Relaxed structures: PdSn3 with Pt on 4 of 8 Pd sites and Sb on 12 of 24 Sn sites

The cell and atoms relaxed within their starting symmetry. The learned potential PET-MAD chose the sites of any additives.

The crystal (Pd4Pt4Sb12Sn12), relaxed in r2SCAN:
32
Lattice="9.1062 0.3088 0.7796 0.2541 9.1632 0.778 -1.7091 -1.7494 9.0627" pbc="T T T"
Sn 2.871 0.886 0.53
Sb 5.434 3.06 0.916
Sn 1.019 7.49 0.912
Sn 7.548 5.668 1.306
Pd 0.502 0.405 1.931
Pd 0.533 5.115 2.313
Pd 4.982 0.658 2.363
Pd 5.189 5.113 2.727
Sn 2.603 -0.416 3.448
Sn 1.128 2.687 3.426
Sn -0.297 7.208 3.831
Sb 7.274 1.287 3.95
Sb 4.163 2.774 3.851
Sb 2.792 5.72 3.923
Sn 7.323 4.33 4.252
Sb 5.78 7.401 4.298
Sb 1.845 0.268 6.329
Sb 0.374 3.424 6.341
Sn 7.96 0.522 6.777
Sb 4.861 2.026 6.784
Sn 3.529 4.954 6.766
Sb 0.42 6.436 6.78
Sb 6.497 5.043 7.116
Sn 5.045 8.174 7.152
Pt 2.43 2.602 7.885
Pt 7.162 2.653 8.28
Pt 2.725 7.04 8.283
Pt 7.121 7.345 8.682
Sb 0.102 1.997 9.289
Sn 6.583 0.275 9.7
Sn 2.136 4.671 9.721
Sb 4.788 6.745 10.062
